Relaxed structures from a DFT study of an adlayer of SiCl on Si/Ti-terminated C54-TiSi2(131) (axes a < b < c)

They can include metastable forms and reference structures, such as a clean host or a free molecule. Learned potentials proposed many of the starting structures, and made any amorphous part.

A slab (Cl12Si60Ti24), relaxed in rev-vdW-DF2 with the first 36 atoms held:
96
Lattice="11.2998 0 0 -0.3276 9.7828 0 0 0 25" pbc="T T F"
Ti 2.534 0.134 6.02
Si -0.004 1.211 6
Si 8.731 2.317 6.04
Ti 6.192 3.394 6.02
Si 3.653 4.472 6
Si 1.088 5.578 6.04
Ti 9.849 6.655 6.02
Si 7.311 7.733 6
Si 4.746 8.839 6.04
Si 6.667 0.95 6.575
Si 4.103 2.057 6.615
Ti 1.564 3.134 6.596
Si 10.325 4.211 6.575
Si 7.76 5.317 6.615
Ti 5.221 6.395 6.596
Si 2.682 7.472 6.575
Si 0.117 8.578 6.615
Ti 8.879 9.656 6.596
Si 4.083 0.167 8.302
Si 1.518 1.274 8.342
Ti 10.279 2.351 8.322
Si 7.74 3.428 8.302
Si 5.175 4.535 8.342
Ti 2.636 5.612 8.322
Si 0.098 6.689 8.302
Si 8.832 7.796 8.342
Ti 6.294 8.873 8.322
Si 8.189 1.013 8.918
Ti 5.651 2.09 8.898
Si 3.112 3.168 8.878
Si 0.547 4.274 8.918
Ti 9.308 5.351 8.898
Si 6.769 6.428 8.878
Si 4.204 7.535 8.918
Ti 1.666 8.612 8.898
Si 10.427 9.69 8.878
Si 0.51 2.388 10.597
Si 9.261 3.464 10.6
Ti 6.715 4.594 10.641
Si 4.192 5.654 10.597
Si 1.615 6.756 10.635
Ti 10.376 7.823 10.65
Si 7.824 8.912 10.595
Si 5.594 0.251 10.698
Ti 3.029 1.334 10.711
Si 10.849 5.385 11.137
Ti 9.723 1.024 11.238
Si 7.192 2.114 11.206
Si 4.664 3.207 11.184
Ti 2.085 4.311 11.235
Si 8.264 6.542 11.24
Si 3.208 8.65 11.18
Ti 5.767 7.576 11.29
Si 0.604 9.758 11.258
Si 8.332 4.514 12.654
Si 0.685 7.709 12.82
Ti 10.737 3.561 12.866
Ti 3.139 6.735 12.875
Si 9.288 8.89 12.882
Si 4.595 1.322 12.957
Si 5.648 5.767 12.985
Ti 7.114 0.265 13.091
Si 1.899 2.546 13.074
Si 3.784 4.278 13.241
Si 11.252 1.151 13.338
Si 4.662 8.732 13.395
Si 8.693 2.176 13.464
Ti 6.157 3.323 13.526
Si 1.023 5.346 13.542
Ti 9.818 6.433 13.576
Ti 2.115 9.775 13.559
Si 7.364 7.558 13.664
Si 7.476 5.32 14.868
Si -0.192 9.116 14.853
Si 9.633 4.056 15.243
Si 2.684 5.431 15.217
Si 3.512 7.751 15.193
Si 2.825 1.988 15.26
Si 6.534 1.554 15.366
Si 7.677 9.377 15.536
Si 4.482 3.591 15.571
Cl 10.493 7.162 15.851
Si 1.993 9.393 16.011
Si 10.045 0.528 16.351
Si 8.47 2.343 16.481
Cl 1.363 2.361 16.762
Cl 4.704 7.327 16.812
Cl 5.158 0.835 16.855
Cl 7.319 5.642 16.917
Cl 1.942 5.768 17.138
Cl 10.44 4.475 17.167
Cl 7.242 8.698 17.469
Cl 4.696 3.931 17.626
Cl 2.045 9.203 18.032
Cl 10.489 0.02 18.316
Cl 8.031 2.553 18.492

A slab (Cl12Si60Ti24), relaxed in rev-vdW-DF2 with the first 36 atoms held:
96
Lattice="11.2998 0 0 -0.3276 9.7828 0 0 0 25" pbc="T T F"
Ti 2.534 0.134 6.02
Si -0.004 1.211 6
Si 8.731 2.317 6.04
Ti 6.192 3.394 6.02
Si 3.653 4.472 6
Si 1.088 5.578 6.04
Ti 9.849 6.655 6.02
Si 7.311 7.733 6
Si 4.746 8.839 6.04
Si 6.667 0.95 6.575
Si 4.103 2.057 6.615
Ti 1.564 3.134 6.596
Si 10.325 4.211 6.575
Si 7.76 5.317 6.615
Ti 5.221 6.395 6.596
Si 2.682 7.472 6.575
Si 0.117 8.578 6.615
Ti 8.879 9.656 6.596
Si 4.083 0.167 8.302
Si 1.518 1.274 8.342
Ti 10.279 2.351 8.322
Si 7.74 3.428 8.302
Si 5.175 4.535 8.342
Ti 2.636 5.612 8.322
Si 0.098 6.689 8.302
Si 8.832 7.796 8.342
Ti 6.294 8.873 8.322
Si 8.189 1.013 8.918
Ti 5.651 2.09 8.898
Si 3.112 3.168 8.878
Si 0.547 4.274 8.918
Ti 9.308 5.351 8.898
Si 6.769 6.428 8.878
Si 4.204 7.535 8.918
Ti 1.666 8.612 8.898
Si 10.427 9.69 8.878
Si 5.575 0.228 10.621
Si 0.506 2.397 10.599
Si 9.254 3.484 10.633
Ti 6.724 4.599 10.639
Si 4.19 5.664 10.596
Si 1.63 6.744 10.617
Si 7.824 8.907 10.555
Ti 10.371 7.817 10.662
Ti 3.031 1.356 10.759
Si 7.183 2.106 11.061
Ti 9.718 1.02 11.23
Si 4.656 3.248 11.217
Si 10.842 5.372 11.205
Ti 5.744 7.602 11.241
Si 3.208 8.661 11.174
Si 0.632 9.725 11.198
Ti 2.081 4.318 11.28
Si 8.237 6.566 11.276
Si 8.323 4.612 12.734
Ti 7.146 0.243 12.839
Si 0.725 7.702 12.819
Si 5.614 5.794 12.927
Ti 3.154 6.793 12.896
Si 9.209 8.915 12.901
Si 4.711 1.338 12.977
Ti 10.726 3.528 13.049
Si 1.888 2.55 13.11
Si 8.538 2.239 13.217
Si 11.255 1.055 13.31
Si 3.713 4.293 13.28
Si 4.759 8.76 13.428
Ti 2.474 0.014 13.539
Si 1.034 5.39 13.6
Si 7.237 7.626 13.571
Ti 9.8 6.497 13.677
Ti 6.193 3.486 13.805
Si -0.201 8.9 14.674
Si 7.508 5.542 14.905
Si 7.746 0.742 15.228
Si 9.989 2.018 15.232
Si 3.464 7.99 15.22
Si 4.752 2.089 15.337
Si 2.74 5.662 15.272
Si 2.496 2.089 15.372
Si 9.775 4.384 15.451
Si 4.768 4.511 15.785
Si 7.733 2.997 15.977
Cl 10.183 7.451 15.997
Si 1.675 9.505 16.043
Cl 7.36 6.128 16.922
Cl 4.691 7.754 16.878
Cl 7.684 9.275 16.88
Cl 5.116 1.042 17.09
Cl 10.636 1.246 17.078
Cl 1.79 3.038 17.056
Cl 1.826 6.239 17.087
Cl 10.385 4.724 17.411
Cl 4.722 4.361 17.866
Cl 7.675 2.957 18.046
Cl 1.709 9.414 18.085

A slab (Cl12Si60Ti24), relaxed in rev-vdW-DF2 with the first 36 atoms held:
96
Lattice="11.2998 0 0 -0.3276 9.7828 0 0 0 25" pbc="T T F"
Ti 2.534 0.134 6.02
Si -0.004 1.211 6
Si 8.731 2.317 6.04
Ti 6.192 3.394 6.02
Si 3.653 4.472 6
Si 1.088 5.578 6.04
Ti 9.849 6.655 6.02
Si 7.311 7.733 6
Si 4.746 8.839 6.04
Si 6.667 0.95 6.575
Si 4.103 2.057 6.615
Ti 1.564 3.134 6.596
Si 10.325 4.211 6.575
Si 7.76 5.317 6.615
Ti 5.221 6.395 6.596
Si 2.682 7.472 6.575
Si 0.117 8.578 6.615
Ti 8.879 9.656 6.596
Si 4.083 0.167 8.302
Si 1.518 1.274 8.342
Ti 10.279 2.351 8.322
Si 7.74 3.428 8.302
Si 5.175 4.535 8.342
Ti 2.636 5.612 8.322
Si 0.098 6.689 8.302
Si 8.832 7.796 8.342
Ti 6.294 8.873 8.322
Si 8.189 1.013 8.918
Ti 5.651 2.09 8.898
Si 3.112 3.168 8.878
Si 0.547 4.274 8.918
Ti 9.308 5.351 8.898
Si 6.769 6.428 8.878
Si 4.204 7.535 8.918
Ti 1.666 8.612 8.898
Si 10.427 9.69 8.878
Si 5.579 0.209 10.608
Si 0.51 2.374 10.606
Si 9.273 3.465 10.627
Ti 6.711 4.592 10.636
Si 4.179 5.662 10.59
Si 7.85 8.906 10.573
Ti 3.051 1.334 10.697
Si 1.583 6.785 10.688
Ti 10.368 7.851 10.678
Si 7.184 2.101 11.043
Si 4.643 3.235 11.212
Ti 2.06 4.33 11.218
Si 10.818 5.38 11.194
Si 8.251 6.54 11.249
Ti 5.755 7.575 11.199
Si 3.205 8.661 11.212
Ti 9.738 1.009 11.254
Si 0.644 9.75 11.275
Si 8.28 4.54 12.715
Ti 7.161 0.256 12.794
Si 4.731 1.289 12.894
Si 1.853 2.496 12.947
Ti 3.147 6.785 12.927
Si 5.6 5.79 12.957
Si 0.635 7.872 12.962
Ti 10.737 3.521 13.091
Si 9.347 8.979 13.099
Si 8.582 2.217 13.191
Si 3.698 4.303 13.199
Si 0.976 5.496 13.446
Si 7.32 7.637 13.391
Si 4.847 8.694 13.466
Ti 2.55 0.082 13.597
Ti 9.746 6.445 13.572
Si 0.028 0.958 13.712
Ti 6.096 3.382 13.785
Si 7.478 5.578 14.775
Si 7.534 1.031 15.125
Si 4.105 1.817 15.212
Si 2.743 5.668 15.186
Si 3.329 8.136 15.155
Si 9.867 2.159 15.315
Si 2.215 3.249 15.252
Si 9.743 4.629 15.479
Si 10.418 7.827 15.552
Si 0.926 9.311 15.644
Si 4.568 4.233 15.824
Si 7.581 3.283 15.941
Cl 6.912 6.334 16.638
Cl 1.517 6.266 16.825
Cl 7.149 9.608 16.806
Cl 4.225 7.917 16.995
Cl 4.637 1.23 17.125
Cl 10.216 1.461 17.239
Cl 1.525 3.002 17.17
Cl 10.146 4.794 17.507
Cl 9.734 7.901 17.508
Cl 1.361 9.57 17.661
Cl 4.447 4.424 17.899
Cl 7.379 3.162 17.981
